Relaxed structures from a DFT study of these cases:
- the reaction O-H* + Ru(PhEt)(Et-chd) → O-Ru(PhEt)(Et-chd·H)* (Ru(PhEt)(Et-chd) = (1-ethyl-1,4-cyclohexadiene)(ethylbenzene)ruthenium) at a full inhibitor layer of bis(dimethylamino)dimethylsilane (bound by SiMe2(NMe2)2 + H* → SiC4H12N* + C2H7N; 2.1 per nm²), less one molecule per cell, on amorphous SiO2 with 4.1 OH per nm²
- the reaction Ru(PhEt)(Et-chd) → Ru(PhEt)* + Et-chd (Ru(PhEt)(Et-chd) = (1-ethyl-1,4-cyclohexadiene)(ethylbenzene)ruthenium) at a full inhibitor layer of bis(dimethylamino)dimethylsilane (bound by SiMe2(NMe2)2 + H* → SiC4H12N* + C2H7N; 2.1 per nm²), less one molecule per cell, on amorphous SiO2 with 4.1 OH per nm²
- (1-ethyl-1,4-cyclohexadiene)(ethylbenzene)ruthenium adsorbed on a full inhibitor layer of bis(dimethylamino)dimethylsilane (bound by SiMe2(NMe2)2 + H* → SiC4H12N* + C2H7N; 2.1 per nm²), less one molecule per cell, on amorphous SiO2 with 4.1 OH per nm²
- the reaction [C4H12NSi]* + Ru(PhEt)(Et-chd) → [C4H12NSi]Ru(PhEt)* + Et-chd (Ru(PhEt)(Et-chd) = (1-ethyl-1,4-cyclohexadiene)(ethylbenzene)ruthenium) at a full inhibitor layer of bis(dimethylamino)dimethylsilane (bound by SiMe2(NMe2)2 + H* → SiC4H12N* + C2H7N; 2.1 per nm²), less one molecule per cell, on amorphous SiO2 with 4.1 OH per nm²
- the reaction [C4H12NSi]* + Ru(PhEt)(Et-chd) → [C4H12NSi]Ru(PhEt)* + Et-chd (Ru(PhEt)(Et-chd) = (1-ethyl-1,4-cyclohexadiene)(ethylbenzene)ruthenium) at a full inhibitor layer of bis(dimethylamino)dimethylsilane (bound by SiMe2(NMe2)2 + H* → SiC4H12N* + C2H7N; 2.1 per nm²) on amorphous SiO2 with 4.1 OH per nm²
- (1-ethyl-1,4-cyclohexadiene)(ethylbenzene)ruthenium adsorbed on a full inhibitor layer of bis(dimethylamino)dimethylsilane (bound by SiMe2(NMe2)2 + H* → SiC4H12N* + C2H7N; 2.1 per nm²) on amorphous SiO2 with 4.1 OH per nm²
- the reaction Ru(PhEt)(Et-chd) → Ru(PhEt)* + Et-chd (Ru(PhEt)(Et-chd) = (1-ethyl-1,4-cyclohexadiene)(ethylbenzene)ruthenium) at a full inhibitor layer of bis(dimethylamino)dimethylsilane (bound by SiMe2(NMe2)2 + H* → SiC4H12N* + C2H7N; 2.1 per nm²) on amorphous SiO2 with 4.1 OH per nm²
- the reaction O-H* + Ru(PhEt)(Et-chd) → O-Ru(PhEt)(Et-chd·H)* (Ru(PhEt)(Et-chd) = (1-ethyl-1,4-cyclohexadiene)(ethylbenzene)ruthenium) at a full inhibitor layer of bis(dimethylamino)dimethylsilane (bound by SiMe2(NMe2)2 + H* → SiC4H12N* + C2H7N; 2.1 per nm²) on amorphous SiO2 with 4.1 OH per nm²

They can include metastable forms and reference structures, such as a clean host or a free molecule. Learned potentials proposed many of the starting structures, and made any amorphous part.

A slab (C12H45N3O60Si32), relaxed in r2SCAN+rVV10 with the first 34 atoms held:
152
Lattice="12.0481 0 0 -0.1842 12.0409 0 0 0 27.5" pbc="T T F"
H 6.495 8.504 6
H 1.397 2.37 6.221
H 5.891 4.253 6.189
H 11.44 11.547 6.235
O 0.269 11.591 6.618
O 0.771 2.226 6.933
O 8.161 3.645 7.092
H 10.633 4.226 7.212
Si 6.606 3.958 7.436
Si 6.571 8.685 7.449
Si 0.771 0.764 7.654
O 7.192 10.182 7.743
H 2.94 4.14 7.884
Si 9.444 3.98 8.027
O 5.941 2.668 8.148
O 7.549 7.546 8.092
O 5.076 8.57 8.086
O 2.237 0.405 8.21
O 6.488 5.182 8.481
O 9.145 0.083 8.704
O 11.695 0.874 8.784
O 9.067 5.368 8.81
O 3.884 10.753 8.875
O 9.703 2.679 8.951
Si 7.654 6.183 8.968
Si 7.948 10.878 9
Si 3.326 0.06 9.347
Si 10.2 1.178 9.301
Si 4.285 9.267 9.312
O 8.806 9.659 9.647
O 2.968 8.441 9.835
O 6.863 11.426 10.101
O 5.329 9.28 10.562
O 2.308 11.819 10.685
Si 3.016 4.295 9.335
O 3.022 5.891 9.468
O 4.477 1.161 9.663
Si 5.371 2.512 9.671
O 4.386 3.741 9.994
O 1.805 3.608 10.17
O 7.304 6.469 10.515
Si 2.855 7.023 10.577
O 6.548 2.626 10.806
O 10.329 1.069 10.903
Si 9.196 9.475 11.212
O 1.415 6.797 11.285
O 10.682 10.011 11.447
O 11.735 3.221 11.569
O 4.14 7.034 11.581
Si 1.302 3.313 11.686
O 9.012 7.966 11.734
Si 7.09 11.476 11.707
O 9.065 3.135 11.883
Si 4.974 8.403 11.918
O 7.956 0.843 12.042
Si 10.481 2.289 11.957
Si 7.593 2.407 12.032
Si 7.668 7.084 11.957
Si 2.003 0.296 12.133
O 8.159 10.341 12.105
O 1.991 1.932 12.228
O 0.3 11.857 12.317
O 6.408 7.962 12.524
O 1.652 4.585 12.661
Si 1.13 6.135 12.743
Si 11.437 10.606 12.745
O 5.84 11.323 12.718
O 3.983 9.253 12.864
O 7.982 5.937 13.023
O 0.331 9.389 13.231
O 11.643 6.207 13.273
O 2.722 11.605 13.264
O 10.766 1.758 13.446
O 7.076 2.745 13.528
H 9.278 3.874 13.649
H 4.897 5.712 13.555
O 1.897 7.164 13.759
O 10.345 11.181 13.813
Si 3.353 10.273 13.957
H 5.034 4.064 14.161
Si 1.124 8.503 14.331
H 7.889 10.215 14.326
C 4.748 5.082 14.434
Si 5.928 11.301 14.377
Si 10.276 0.621 14.492
O 9.275 4.259 14.535
Si 8.531 5.698 14.535
H 3.677 5.094 14.651
O 8.725 0.945 14.782
O 6.183 0.761 14.935
Si 7.38 1.856 14.903
Si 11.265 6.54 14.85
O 9.672 6.794 14.943
O 2.285 9.474 14.884
O 7.105 10.315 14.876
O 4.536 10.719 14.941
O -0.019 7.925 15.321
O 7.327 5.842 15.576
H 5.461 8.152 15.631
O 11.827 5.353 15.751
O 11.115 0.664 15.857
Si 5.711 5.729 15.874
H 1.727 0.662 16.243
O 7.41 2.705 16.243
H 1.733 3.285 16.216
H 10.118 9.554 16.232
H 4.091 3.354 16.349
C 5.163 7.423 16.391
H 6.753 3.419 16.508
H 4.079 7.493 16.511
H 0.216 2.522 16.647
H 2.627 11.367 16.664
H 8.839 10.651 16.77
C 0.974 3.222 17
C 9.836 10.27 17.006
C 1.744 11.928 16.983
N 5.648 4.525 17.146
N 0.607 11.031 17.103
H 2.373 6.099 17.213
Si 11.053 11.666 17.152
H 10.111 3.231 17.27
C 4.491 3.652 17.318
Si 0.25 4.898 17.272
H 5.63 7.736 17.327
H 9.057 4.633 17.383
H 1.783 9.354 17.535
H 4.793 2.74 17.845
H 2.182 0.381 17.936
H 1.439 2.807 17.895
C 9.808 4.046 17.928
H 3.691 4.129 17.895
C 1.515 6.111 17.891
H 1.135 7.133 17.91
C 0.917 9.888 17.942
H 0.076 9.193 17.966
H 9.751 9.726 17.95
N 10.949 4.856 18.328
H 7.078 5.57 18.284
C 6.231 4.899 18.433
H 9.877 6.677 18.586
C 10.857 0.629 18.673
H 9.821 0.978 18.651
H 11.498 1.508 18.77
H 9.318 3.607 18.805
H 1.875 5.857 18.891
H 6.597 4.007 18.952
H 1.164 10.172 18.979
H 5.498 5.397 19.081
C 10.548 5.993 19.132
H 11.417 6.562 19.462
H 10.983 0.019 19.572
H 10.011 5.653 20.025

A slab (C20H55N3O60RuSi32), relaxed in r2SCAN+rVV10 with the first 34 atoms held:
171
Lattice="12.0481 0 0 -0.1842 12.0409 0 0 0 32.5" pbc="T T F"
H 6.495 8.504 6
H 1.397 2.37 6.221
H 5.891 4.253 6.189
H 11.44 11.547 6.236
O 0.269 11.591 6.618
O 0.771 2.226 6.933
O 8.161 3.645 7.092
H 10.633 4.226 7.212
Si 6.606 3.958 7.436
Si 6.571 8.685 7.449
Si 0.771 0.764 7.654
O 7.192 10.182 7.744
H 2.94 4.14 7.884
Si 9.444 3.98 8.027
O 5.941 2.668 8.148
O 7.549 7.546 8.092
O 5.076 8.57 8.086
O 2.237 0.405 8.21
O 6.488 5.182 8.481
O 9.145 0.083 8.704
O 11.695 0.874 8.784
O 9.067 5.368 8.81
O 3.884 10.753 8.875
O 9.703 2.679 8.951
Si 7.654 6.183 8.968
Si 7.948 10.878 9.001
Si 3.326 0.06 9.347
Si 10.2 1.178 9.301
Si 4.285 9.267 9.312
O 8.806 9.659 9.647
O 2.968 8.441 9.835
O 6.863 11.426 10.101
O 5.329 9.28 10.562
O 2.308 11.819 10.685
Si 3.01 4.293 9.337
O 2.988 5.889 9.478
O 4.472 1.166 9.662
Si 5.371 2.516 9.673
O 4.387 3.749 9.99
O 1.806 3.59 10.17
O 7.298 6.475 10.511
Si 2.842 7.025 10.586
O 6.542 2.628 10.812
O 10.335 1.079 10.904
Si 9.208 9.483 11.21
O 1.41 6.802 11.321
O 10.695 10.012 11.462
O 11.739 3.236 11.58
O 4.142 7.029 11.574
Si 1.308 3.308 11.689
O 9.018 7.97 11.723
Si 7.095 11.473 11.706
O 9.058 3.143 11.872
Si 7.671 7.097 11.945
Si 4.973 8.401 11.912
Si 10.476 2.306 11.955
Si 7.588 2.413 12.044
Si 2.012 0.288 12.14
O 7.941 0.846 12.055
O 8.177 10.351 12.098
O 1.988 1.924 12.233
O 0.318 11.834 12.353
O 6.405 7.958 12.524
O 1.69 4.577 12.661
O 5.845 11.276 12.706
Si 1.159 6.123 12.782
Si 11.424 10.606 12.777
O 3.973 9.24 12.853
O 7.988 5.947 13.008
O 0.28 9.368 13.295
O 2.753 11.61 13.261
O 10.754 1.781 13.446
H 5.004 5.598 13.391
O 11.701 6.132 13.391
O 7.095 2.777 13.537
H 9.221 3.853 13.715
O 1.929 7.17 13.777
O 10.32 11.209 13.819
Si 3.372 10.272 13.95
H 5.153 4.038 14.196
C 4.831 5.071 14.332
Si 1.137 8.499 14.36
Si 5.953 11.288 14.365
Si 10.259 0.654 14.503
H 3.753 5.09 14.51
Si 8.56 5.753 14.513
H 7.993 10.342 14.472
O 9.287 4.311 14.562
O 8.715 0.989 14.81
O 6.166 0.763 14.857
Si 7.338 1.886 14.94
Si 11.272 6.539 14.938
O 9.684 6.862 14.909
O 2.303 9.479 14.878
O 7.125 10.309 14.886
O 4.57 10.681 14.933
O 0.047 7.889 15.39
H 5.294 8.25 15.395
O 7.345 5.95 15.553
Si 5.73 5.891 15.712
O 11.136 0.706 15.845
H 1.748 0.773 15.981
O 11.653 5.383 15.961
H 10.206 9.669 16.021
O 7.211 2.787 16.223
C 5.073 7.54 16.196
H 3.99 7.539 16.342
H 1.69 3.53 16.424
H 2.753 11.581 16.437
H 4.039 3.501 16.494
C 2.023 0.051 16.751
H 0.286 2.543 16.759
H 6.243 3.95 16.92
C 10.025 10.238 16.934
H 8.99 10.594 16.935
N 0.774 11.121 16.944
H 9.955 3.031 16.99
H 5.551 7.932 17.095
Si 11.191 11.674 17.098
C 0.924 3.323 17.175
H 8.765 4.306 17.232
N 5.593 4.762 17.153
H 5.132 0.426 17.255
C 4.24 4.181 17.319
H 3.495 4.977 17.34
Si -0.064 4.851 17.493
H 2.072 9.553 17.452
H 2.27 0.603 17.673
C 9.524 3.702 17.734
H 1.761 6.471 17.776
H 10.12 9.548 17.775
C 1.191 10.065 17.853
H 6.178 10.336 17.886
H 0.398 9.325 17.965
C 5.836 0.452 18.082
H 1.408 2.927 18.07
Ru 7.286 1.975 18.178
H 6.997 5.909 18.241
H 4.21 3.624 18.252
N 10.543 4.517 18.37
C 6.076 5.359 18.427
C 0.895 6.179 18.377
C 6.41 11.278 18.379
H 9.023 3.067 18.524
H 0.298 7.081 18.519
C 11.066 0.567 18.67
H 10.014 0.866 18.727
H 11.676 1.467 18.751
H 5.315 6.032 18.822
H 9.332 6.211 18.827
H 1.457 10.445 18.853
C 5.565 1.393 19.147
H 6.284 4.528 19.11
H 4.639 1.955 19.215
H 8.055 9.373 19.197
C 9.966 5.454 19.317
C 7.379 11.387 19.316
H 1.254 5.851 19.355
H 11.097 11.98 19.54
C 7.754 0.701 19.856
H 10.741 5.973 19.878
C 8.166 10.238 19.86
H 9.232 10.495 19.874
H 9.338 4.913 20.034
C 6.611 1.539 20.099
H 8.622 0.862 20.493
H 6.567 2.252 20.916
H 6.686 9.554 21.291
C 7.732 9.864 21.28
H 8.34 9.048 21.679
H 7.829 10.718 21.953

A slab (C12H45N3O60Si32), relaxed in r2SCAN+rVV10 with the first 34 atoms held:
152
Lattice="12.0481 0 0 -0.1842 12.0409 0 0 0 27.5" pbc="T T F"
H 6.495 8.504 6
H 1.397 2.37 6.221
H 5.891 4.253 6.189
H 11.44 11.547 6.235
O 0.269 11.591 6.618
O 0.771 2.226 6.933
O 8.161 3.645 7.092
H 10.633 4.226 7.212
Si 6.606 3.958 7.436
Si 6.571 8.685 7.449
Si 0.771 0.764 7.654
O 7.192 10.182 7.743
H 2.94 4.14 7.884
Si 9.444 3.98 8.027
O 5.941 2.668 8.148
O 7.549 7.546 8.092
O 5.076 8.57 8.086
O 2.237 0.405 8.21
O 6.488 5.182 8.481
O 9.145 0.083 8.704
O 11.695 0.874 8.784
O 9.067 5.368 8.81
O 3.884 10.753 8.875
O 9.703 2.679 8.951
Si 7.654 6.183 8.968
Si 7.948 10.878 9
Si 3.326 0.06 9.347
Si 10.2 1.178 9.301
Si 4.285 9.267 9.312
O 8.806 9.659 9.647
O 2.968 8.441 9.835
O 6.863 11.426 10.101
O 5.329 9.28 10.562
O 2.308 11.819 10.685
Si 3.014 4.3 9.333
O 2.99 5.894 9.483
O 4.473 1.167 9.663
Si 5.366 2.519 9.665
O 4.388 3.753 9.989
O 1.809 3.589 10.153
O 7.31 6.47 10.516
Si 2.836 7.028 10.594
O 6.563 2.643 10.772
O 10.35 1.082 10.901
Si 9.193 9.489 11.222
O 1.405 6.792 11.33
O 10.664 10.047 11.505
O 11.762 3.248 11.573
O 4.131 7.037 11.587
Si 1.333 3.309 11.679
O 9.01 7.975 11.738
Si 7.095 11.497 11.704
O 9.084 3.161 11.849
Si 10.502 2.314 11.938
Si 4.967 8.405 11.918
O 7.971 0.866 12.011
Si 7.612 2.43 11.99
Si 7.661 7.097 11.957
Si 2.023 0.294 12.143
O 8.157 10.359 12.11
O 2.013 1.928 12.215
O 0.322 11.856 12.344
O 6.407 7.98 12.515
O 1.737 4.569 12.648
O 5.854 11.361 12.725
Si 1.188 6.102 12.797
Si 11.44 10.632 12.798
O 3.989 9.26 12.867
O 7.934 5.953 13.04
O 0.316 9.388 13.263
O 2.77 11.615 13.254
O 10.773 1.793 13.427
O 11.744 6.044 13.448
O 7.072 2.782 13.472
H 9.342 3.913 13.588
H 4.891 5.507 13.801
O 1.948 7.18 13.764
O 10.403 11.239 13.912
Si 3.383 10.289 13.964
Si 1.156 8.504 14.333
H 7.977 10.351 14.358
Si 5.959 11.33 14.383
Si 10.285 0.706 14.527
O 9.317 4.273 14.486
Si 8.544 5.705 14.523
O 8.716 1.006 14.746
H 4.928 3.992 14.698
Si 7.362 1.904 14.844
H 2.369 2.732 14.814
C 4.726 5.061 14.785
O 6.186 0.799 14.938
Si 11.255 6.537 14.947
O 9.664 6.843 14.865
O 2.295 9.504 14.888
O 7.169 10.388 14.879
O 4.579 10.718 14.94
H 3.668 5.189 15.028
H 0.627 2.772 15.136
H 5.833 8.157 15.102
O 0.031 7.907 15.332
C 1.601 2.539 15.57
O 7.409 5.652 15.651
H 3.759 1.066 15.824
O 11.032 0.907 15.918
N 1.665 1.145 15.995
H 7.53 3.733 16.124
O 11.59 5.475 16.107
Si 5.789 5.896 16.056
C 5.545 7.729 16.064
O 7.25 2.809 16.158
H 4.496 7.977 16.244
H 11.84 10.215 16.152
H 1.772 3.242 16.403
C 2.976 0.841 16.554
Si 0.295 0.523 16.846
H 9.888 3.689 16.759
H 6.145 8.242 16.818
H 2.873 11.824 16.805
H 4.353 3.593 16.944
C 0.162 10.72 17.044
H 1.152 10.325 17.274
H 3.195 1.428 17.461
N 5.513 5.217 17.596
H 1.794 6.768 17.739
H 11.043 8.163 17.702
C 9.755 3.725 17.839
C 4.832 3.964 17.849
Si 11.622 5.735 17.751
H 9.594 7.159 17.808
H 11.543 10.445 17.864
H 1.918 5.031 18.046
H 8.817 4.257 18.066
H 9.637 2.695 18.19
H 5.524 3.187 18.198
C 10.627 7.262 18.152
C 1.343 5.929 18.278
H 0.036 2.391 18.449
C 0.098 1.302 18.515
N 10.91 4.342 18.468
H 4.056 4.097 18.615
H 6.667 6.689 18.556
C 6.125 5.77 18.787
H 11.253 0.936 19.027
H 0.96 1.041 19.138
H 6.838 5.065 19.237
H 10.601 7.41 19.235
H 1.449 6.135 19.345
H 5.369 6.007 19.548
C 10.824 4.312 19.917
H 10.789 3.276 20.272
H 9.925 4.824 20.295
H 11.698 4.786 20.368

A slab (C12H45N3O60Si32), relaxed in r2SCAN+rVV10 with the first 34 atoms held:
152
Lattice="12.0481 0 0 -0.1842 12.0409 0 0 0 27.5" pbc="T T F"
H 6.495 8.504 6
H 1.397 2.37 6.221
H 5.891 4.253 6.189
H 11.44 11.547 6.235
O 0.269 11.591 6.618
O 0.771 2.226 6.933
O 8.161 3.645 7.092
H 10.633 4.226 7.212
Si 6.606 3.958 7.436
Si 6.571 8.685 7.449
Si 0.771 0.764 7.654
O 7.192 10.182 7.743
H 2.94 4.14 7.884
Si 9.444 3.98 8.027
O 5.941 2.668 8.148
O 7.549 7.546 8.092
O 5.076 8.57 8.086
O 2.237 0.405 8.21
O 6.488 5.182 8.481
O 9.145 0.083 8.704
O 11.695 0.874 8.784
O 9.067 5.368 8.81
O 3.884 10.753 8.875
O 9.703 2.679 8.951
Si 7.654 6.183 8.968
Si 7.948 10.878 9
Si 3.326 0.06 9.347
Si 10.2 1.178 9.301
Si 4.285 9.267 9.312
O 8.806 9.659 9.647
O 2.968 8.441 9.835
O 6.863 11.426 10.101
O 5.329 9.28 10.562
O 2.308 11.819 10.685
Si 3.013 4.3 9.333
O 2.99 5.894 9.483
O 4.474 1.167 9.663
Si 5.366 2.519 9.665
O 4.387 3.753 9.989
O 1.808 3.589 10.153
O 7.309 6.47 10.516
Si 2.836 7.028 10.594
O 6.562 2.644 10.772
O 10.35 1.082 10.901
Si 9.192 9.488 11.222
O 1.405 6.793 11.33
O 10.664 10.045 11.505
O 11.761 3.248 11.575
O 4.132 7.036 11.587
Si 1.333 3.309 11.679
O 9.009 7.975 11.739
Si 7.095 11.497 11.704
Si 10.501 2.313 11.939
O 9.084 3.161 11.851
Si 4.967 8.405 11.918
O 7.971 0.866 12.01
Si 7.611 2.431 11.99
Si 7.66 7.097 11.957
Si 2.023 0.295 12.143
O 8.157 10.359 12.11
O 2.013 1.928 12.216
O 0.321 11.858 12.341
O 6.406 7.981 12.516
O 1.737 4.569 12.648
O 5.854 11.361 12.725
Si 1.188 6.102 12.797
Si 11.442 10.632 12.796
O 3.989 9.26 12.867
O 7.931 5.952 13.04
O 0.322 9.39 13.258
O 2.768 11.614 13.254
O 10.773 1.792 13.429
O 11.743 6.047 13.445
O 7.071 2.782 13.473
H 9.343 3.914 13.588
H 4.889 5.545 13.793
O 1.948 7.179 13.766
O 10.406 11.238 13.912
Si 3.382 10.289 13.964
Si 1.157 8.505 14.331
H 7.975 10.349 14.356
Si 5.958 11.331 14.383
Si 10.283 0.704 14.527
O 9.319 4.274 14.485
Si 8.544 5.705 14.521
O 8.713 1.002 14.741
H 4.93 4.015 14.666
Si 7.362 1.902 14.844
H 2.343 2.753 14.816
C 4.726 5.082 14.771
O 6.185 0.799 14.94
Si 11.253 6.54 14.944
O 9.662 6.846 14.861
O 2.297 9.502 14.889
O 7.167 10.387 14.878
O 4.579 10.717 14.94
H 3.669 5.206 15.018
H 0.603 2.785 15.148
H 5.868 8.174 15.134
O 0.029 7.911 15.328
C 1.58 2.552 15.575
O 7.412 5.651 15.653
H 3.744 1.078 15.796
O 11.022 0.904 15.922
N 1.653 1.155 15.988
H 7.531 3.733 16.122
O 11.589 5.481 16.105
Si 5.791 5.898 16.053
C 5.554 7.731 16.081
H 11.843 10.219 16.142
O 7.255 2.808 16.158
H 4.502 7.981 16.24
H 1.754 3.248 16.412
C 2.969 0.852 16.533
Si 0.291 0.523 16.845
H 9.912 3.686 16.766
H 2.869 11.834 16.784
H 4.335 3.597 16.916
H 6.136 8.23 16.859
C 0.167 10.72 17.035
H 1.158 10.326 17.261
H 3.196 1.439 17.439
N 5.508 5.203 17.586
Si 11.624 5.751 17.747
H 1.768 6.843 17.738
H 10.997 8.172 17.698
C 9.78 3.725 17.846
C 4.819 3.952 17.825
H 9.57 7.135 17.793
H 11.549 10.438 17.856
H 1.942 5.105 18.011
H 8.841 4.256 18.073
C 10.599 7.26 18.143
H 9.665 2.697 18.202
H 5.506 3.165 18.161
C 1.343 5.983 18.264
C 0.099 1.294 18.519
H 0.044 2.384 18.46
N 10.935 4.35 18.471
H 4.045 4.08 18.594
H 6.674 6.656 18.564
C 6.117 5.743 18.784
H 11.253 0.929 19.031
H 0.961 1.025 19.137
H 6.817 5.026 19.236
H 10.563 7.405 19.227
H 1.453 6.17 19.334
H 5.358 5.984 19.54
C 10.848 4.326 19.92
H 10.824 3.292 20.282
H 9.944 4.83 20.296
H 11.718 4.811 20.369

A slab (C20H55N3O60RuSi32), relaxed in r2SCAN+rVV10 with the first 34 atoms held:
171
Lattice="12.0481 0 0 -0.1842 12.0409 0 0 0 32.5" pbc="T T F"
H 6.495 8.504 6
H 1.397 2.37 6.221
H 5.891 4.253 6.189
H 11.44 11.547 6.236
O 0.269 11.591 6.618
O 0.771 2.226 6.933
O 8.161 3.645 7.092
H 10.633 4.226 7.212
Si 6.606 3.958 7.436
Si 6.571 8.685 7.449
Si 0.771 0.764 7.654
O 7.192 10.182 7.744
H 2.94 4.14 7.884
Si 9.444 3.98 8.027
O 5.941 2.668 8.148
O 7.549 7.546 8.092
O 5.076 8.57 8.086
O 2.237 0.405 8.21
O 6.488 5.182 8.481
O 9.145 0.083 8.704
O 11.695 0.874 8.784
O 9.067 5.368 8.81
O 3.884 10.753 8.875
O 9.703 2.679 8.951
Si 7.654 6.183 8.968
Si 7.948 10.878 9.001
Si 3.326 0.06 9.347
Si 10.2 1.178 9.301
Si 4.285 9.267 9.312
O 8.806 9.659 9.647
O 2.968 8.441 9.835
O 6.863 11.426 10.101
O 5.329 9.28 10.562
O 2.308 11.819 10.685
Si 3.018 4.306 9.332
O 3.01 5.9 9.482
O 4.474 1.164 9.661
Si 5.367 2.515 9.666
O 4.387 3.748 9.99
O 1.802 3.61 10.146
O 7.336 6.45 10.531
Si 2.84 7.029 10.596
O 6.559 2.627 10.779
O 10.347 1.084 10.899
Si 9.181 9.492 11.225
O 1.406 6.787 11.324
O 10.644 10.062 11.514
O 11.752 3.256 11.561
O 4.127 7.044 11.598
Si 1.323 3.32 11.669
O 9.017 7.981 11.744
Si 7.083 11.512 11.701
O 9.077 3.166 11.838
Si 10.495 2.321 11.931
Si 4.973 8.405 11.922
O 7.984 0.865 12.029
Si 7.611 2.43 11.999
Si 7.681 7.085 11.974
Si 2 0.296 12.127
O 8.122 10.348 12.111
O 1.999 1.929 12.185
O 0.299 11.866 12.342
O 6.416 7.972 12.508
O 1.727 4.57 12.651
O 5.816 11.415 12.697
Si 1.182 6.107 12.795
Si 11.418 10.643 12.81
O 4.018 9.27 12.889
O 7.988 5.993 13.098
O 2.726 11.597 13.24
O 0.29 9.402 13.29
O 10.764 1.799 13.418
O 11.736 6.064 13.44
O 7.081 2.792 13.48
H 9.338 3.903 13.577
O 1.937 7.194 13.758
O 10.378 11.252 13.916
Si 3.368 10.295 13.966
H 7.842 10.257 14.134
Si 1.14 8.508 14.345
Si 5.929 11.389 14.353
Si 10.291 0.723 14.535
O 9.335 4.232 14.485
H 4.879 5.061 14.543
Si 8.569 5.665 14.584
H 1.084 1.965 14.728
O 8.738 1.053 14.813
H 2.793 1.481 14.752
O 7.163 10.448 14.792
Si 7.373 1.942 14.873
H 5.875 8.233 14.87
O 2.289 9.505 14.893
O 4.543 10.804 14.931
O 6.198 0.831 14.954
Si 11.317 6.488 14.985
O 9.717 6.748 15.007
C 1.97 1.873 15.356
O 0.033 7.897 15.354
C 4.751 5.125 15.629
H 2.262 2.883 15.669
O 7.386 5.556 15.66
H 3.735 5.483 15.819
H 4.372 8.064 15.818
O 11.136 0.914 15.87
C 5.464 8.019 15.853
H 7.351 3.821 16.05
H 4.833 4.107 16.024
O 11.812 5.397 16.053
O 7.254 2.86 16.176
H 11.788 10.163 16.266
Si 6.016 6.301 16.385
H 9.285 8.999 16.443
N 1.708 0.994 16.477
H 5.743 8.917 16.472
H 3.7 0.34 16.717
H 9.965 3.799 16.774
Si 0.172 0.455 17.025
C -0.054 10.649 17.22
H 7.709 10.759 17.175
C 2.88 0.769 17.304
H 2.482 4.479 17.343
C 8.797 8.916 17.405
H 1.337 3.149 17.547
H 0.896 10.254 17.588
Si 0.155 5.315 17.665
H 1.463 7.399 17.718
H 3.246 1.704 17.754
C 9.707 4.05 17.802
H 8.801 4.672 17.781
Ru 6.866 7.96 17.821
C 7.905 9.93 17.843
C 1.587 4.156 17.878
H 9.637 6.959 17.921
H 3.827 7.531 17.947
H 11.207 10.338 17.913
H 2.654 0.075 18.117
N 5.537 6.314 18.159
C 8.979 7.768 18.217
H 9.457 3.116 18.318
C 0.638 6.996 18.31
H 11.868 7.716 18.262
N 10.796 4.744 18.461
C 11.692 1.21 18.643
H 11.596 2.295 18.592
H 6.962 4.842 18.647
H 3.497 5.91 18.595
C 4.207 6.745 18.597
H 1.838 4.094 18.942
H 5.272 4.354 18.903
H 10.731 0.791 18.956
C 5.982 5.189 18.976
C 7.282 9.902 19.123
H 0.982 6.941 19.347
H 0.373 0.974 19.425
C 8.237 7.676 19.428
H 6.661 10.727 19.451
H 4.265 7.147 19.616
C 10.666 4.791 19.9
C 7.395 8.742 19.899
H 6.058 5.481 20.03
H 8.297 6.771 20.021
H 9.711 5.24 20.2
H 10.708 3.786 20.346
H 11.461 5.392 20.347
C 6.732 8.608 21.239
H 6.322 7.598 21.34
H 5.888 9.301 21.298
H 8.552 8.168 22.34
H 8.129 9.878 22.311
C 7.717 8.87 22.381
H 7.232 8.764 23.353
